Relaxed structures from a DFT study of these cases:
- rutile TiO2 with 2 Ce for Ti in 8 formula units; one quasi-random cell, stress-free
- anatase TiO2 with 2 Ce for Ti in 8 formula units; one quasi-random cell, stress-free
- α-PbO2-type TiO2 with 2 Ce for Ti in 8 formula units; one quasi-random cell, stress-free
- brookite TiO2 with 2 Ce for Ti in 8 formula units; one quasi-random cell, stress-free

They can include metastable forms, forms that only their symmetry keeps from distorting, and reference structures, such as a clean host or a free molecule. Many lattices were held, and may come from another functional. Learned potentials proposed many of the starting structures, and made any amorphous part.

A crystal, started in the rutile structure (2 Ce, 16 O and 6 Ti atoms), relaxed in PBEsol with the lattice free:
24
Lattice="4.7566 4.6798 -0.0386 4.7566 -4.6798 -0.0612 -4.692 -0.0147 -6.1529" pbc="T T T"
Ti 0.082 -4.416 -6.169
Ce 0.253 -0.427 -6.158
O -1.606 -1.48 -6.033
O 1.489 1.331 -5.895
Ti 2.634 -2.467 -4.733
O 3.865 0.913 -4.725
O 0.891 3.738 -4.746
Ti 2.236 2.472 -4.596
O -0.845 0.883 -4.522
O 1.032 -0.966 -4.208
O 1.485 -3.405 -3.507
O 3.398 -1.457 -3.293
Ti 4.661 0.004 -3.266
O 3.327 3.264 -3.122
Ti 0.152 0.131 -3.012
O 1.506 1.451 -3.009
O 5.847 -0.873 -1.921
O 3.999 0.972 -1.763
Ti 2.584 2.459 -1.67
Ce 2.065 -2.489 -1.648
O 3.867 -3.739 -1.542
O 0.794 -0.776 -1.427
O 6.099 -3.074 -0.082
O 7.924 -1.412 -0.118

A crystal, started in the rutile structure (2 Ce, 16 O and 6 Ti atoms), relaxed in r2SCAN+rVV10 with the lattice free:
24
Lattice="4.7579 4.6463 -0.0496 4.7614 -4.6497 -0.0509 -4.6947 0.0013 -6.1735" pbc="T T T"
Ti 0.076 -4.383 -6.184
Ce 0.248 -0.468 -6.182
O -1.65 -1.437 -6.054
O 1.485 1.301 -5.9
O 0.867 3.709 -4.766
Ti 2.639 -2.434 -4.741
O 3.869 0.939 -4.741
Ti 2.24 2.449 -4.619
O -0.839 0.901 -4.538
O 1.041 -0.957 -4.219
O 1.497 -3.387 -3.532
O 3.398 -1.431 -3.274
Ti 4.66 -0.012 -3.291
O 3.335 3.266 -3.146
Ti 0.146 0.138 -3.027
O 1.514 1.453 -3.016
O 5.876 -0.824 -1.926
O 4.021 1.003 -1.772
Ti 2.618 2.437 -1.686
Ce 2.017 -2.52 -1.645
O 3.882 -3.685 -1.532
O 0.79 -0.767 -1.437
O 6.107 -3.042 -0.076
O 7.942 -1.385 -0.114

A crystal, started in the rutile structure (2 Ce, 16 O and 6 Ti atoms), relaxed in LDA with the lattice free:
24
Lattice="4.7129 4.572 -0.0472 4.7233 -4.5825 -0.0513 -4.6543 0.003 -6.1097" pbc="T T T"
Ti 0.058 -4.323 -6.114
Ce 0.256 -0.507 -6.113
O -1.669 -1.398 -6.011
O 1.482 1.246 -5.828
Ti 2.622 -2.398 -4.697
O 3.831 0.955 -4.684
O 0.835 3.642 -4.722
Ti 2.231 2.397 -4.566
O -0.814 0.878 -4.509
O 1.048 -0.961 -4.156
O 1.493 -3.358 -3.527
Ti 4.629 -0.024 -3.253
O 3.365 -1.416 -3.229
O 3.305 3.231 -3.122
Ti 0.126 0.131 -2.993
O 1.508 1.428 -2.967
O 5.842 -0.796 -1.919
O 4.013 1.007 -1.742
Ti 2.604 2.388 -1.659
Ce 1.977 -2.502 -1.63
O 3.853 -3.61 -1.523
O 0.757 -0.77 -1.407
O 6.056 -2.973 -0.094
O 7.867 -1.329 -0.107

A crystal, started in the columbite structure (CeTi3O8), relaxed in PBEsol with the lattice free:
{"group": "Pc", "cell": {"a": 7.525, "b": 4.95, "c": 7.271, "beta": 97.45}, "sites": [["Ce", "2a", 0.1086, 0.0248, 0.3678], ["O", "2a", 0.0463, 0.218, 0.6281], ["O", "2a", 0.1939, 0.2962, 0.097], ["O", "2a", 0.3638, 0.2106, 0.4678], ["O", "2a", 0.4343, 0.3035, 0.8427], ["O", "2a", 0.561, 0.1669, 0.1834], ["O", "2a", 0.6699, 0.3368, 0.5612], ["O", "2a", 0.8154, 0.1548, 0.9442], ["O", "2a", 0.9232, 0.3767, 0.3102], ["Ti", "2a", 0.4104, 0.4794, 0.117], ["Ti", "2a", 0.5892, 0.0051, 0.4207], ["Ti", "2a", 0.8798, 0.4969, 0.0595]]}

A crystal, started in the columbite structure (CeTi3O8), loosely relaxed in r2SCAN+rVV10 with the lattice free:
{"group": "Pc", "cell": {"a": 7.519, "b": 4.963, "c": 7.285, "beta": 97.53}, "sites": [["Ce", "2a", 0.109, 0.0235, 0.3664], ["O", "2a", 0.0461, 0.2178, 0.6277], ["O", "2a", 0.1935, 0.2993, 0.0967], ["O", "2a", 0.3637, 0.2106, 0.4678], ["O", "2a", 0.4339, 0.303, 0.8427], ["O", "2a", 0.5612, 0.1675, 0.1839], ["O", "2a", 0.6704, 0.3365, 0.5617], ["O", "2a", 0.8152, 0.1552, 0.9442], ["O", "2a", 0.9224, 0.3767, 0.31], ["Ti", "2a", 0.4109, 0.4807, 0.1172], ["Ti", "2a", 0.5895, 0.0058, 0.4209], ["Ti", "2a", 0.8803, 0.4965, 0.0604]]}

A crystal, started in the columbite structure (CeTi3O8), loosely relaxed in LDA with the lattice free:
{"group": "Pc", "cell": {"a": 7.412, "b": 4.913, "c": 7.225, "beta": 97.18}, "sites": [["Ce", "2a", 0.1089, 0.0218, 0.3654], ["O", "2a", 0.0485, 0.2212, 0.6261], ["O", "2a", 0.1909, 0.2956, 0.0979], ["O", "2a", 0.3639, 0.213, 0.4667], ["O", "2a", 0.4318, 0.3005, 0.8428], ["O", "2a", 0.5611, 0.1661, 0.1823], ["O", "2a", 0.6689, 0.3394, 0.5623], ["O", "2a", 0.8176, 0.1519, 0.944], ["O", "2a", 0.9216, 0.3772, 0.3106], ["Ti", "2a", 0.411, 0.4803, 0.1192], ["Ti", "2a", 0.5892, 0.008, 0.422], ["Ti", "2a", 0.8825, 0.4937, 0.0603]]}

A crystal, started in the brookite structure (CeTi3O8), relaxed in PBEsol with the lattice free:
{"group": "Pc", "cell": {"a": 5.631, "b": 5.305, "c": 9.657, "beta": 90.99}, "sites": [["Ce", "2a", 0.0822, 0.0907, 0.3626], ["O", "2a", 0.1321, 0.4328, 0.4933], ["O", "2a", 0.1352, 0.2695, 0.7613], ["O", "2a", 0.3604, 0.1001, 0.9917], ["O", "2a", 0.405, 0.2946, 0.2705], ["O", "2a", 0.6218, 0.19, 0.7479], ["O", "2a", 0.6467, 0.4442, 0.0108], ["O", "2a", 0.8343, 0.0665, 0.536], ["O", "2a", 0.8579, 0.3104, 0.222], ["Ti", "2a", 0.4369, 0.3859, 0.8619], ["Ti", "2a", 0.5952, 0.1351, 0.1293], ["Ti", "2a", 0.9091, 0.3839, 0.6223]]}

A crystal, started in the brookite structure (CeTi3O8), loosely relaxed in r2SCAN+rVV10 with the lattice free:
{"group": "Pc", "cell": {"a": 5.622, "b": 5.298, "c": 9.692, "beta": 91.04}, "sites": [["Ce", "2a", 0.077, 0.087, 0.3623], ["O", "2a", 0.1315, 0.4353, 0.4918], ["O", "2a", 0.1405, 0.2687, 0.7586], ["O", "2a", 0.3597, 0.099, 0.992], ["O", "2a", 0.4035, 0.2938, 0.2703], ["O", "2a", 0.6272, 0.1893, 0.7506], ["O", "2a", 0.6455, 0.4452, 0.0115], ["O", "2a", 0.8338, 0.0658, 0.5375], ["O", "2a", 0.8568, 0.3124, 0.2226], ["Ti", "2a", 0.438, 0.3871, 0.8616], ["Ti", "2a", 0.5925, 0.1353, 0.1295], ["Ti", "2a", 0.911, 0.3854, 0.6214]]}

A crystal, started in the brookite structure (CeTi3O8), loosely relaxed in LDA with the lattice free:
{"group": "Pc", "cell": {"a": 5.56, "b": 5.27, "c": 9.56, "beta": 90.27}, "sites": [["Ce", "2a", 0.0827, 0.0879, 0.3601], ["O", "2a", 0.133, 0.2748, 0.7601], ["O", "2a", 0.1389, 0.4365, 0.4906], ["O", "2a", 0.3574, 0.0996, 0.994], ["O", "2a", 0.4069, 0.2926, 0.2716], ["O", "2a", 0.6188, 0.1919, 0.7474], ["O", "2a", 0.649, 0.4434, 0.0103], ["O", "2a", 0.835, 0.0701, 0.5347], ["O", "2a", 0.8581, 0.306, 0.22], ["Ti", "2a", 0.4324, 0.3929, 0.8678], ["Ti", "2a", 0.5946, 0.1251, 0.1306], ["Ti", "2a", 0.9101, 0.3871, 0.6224]]}
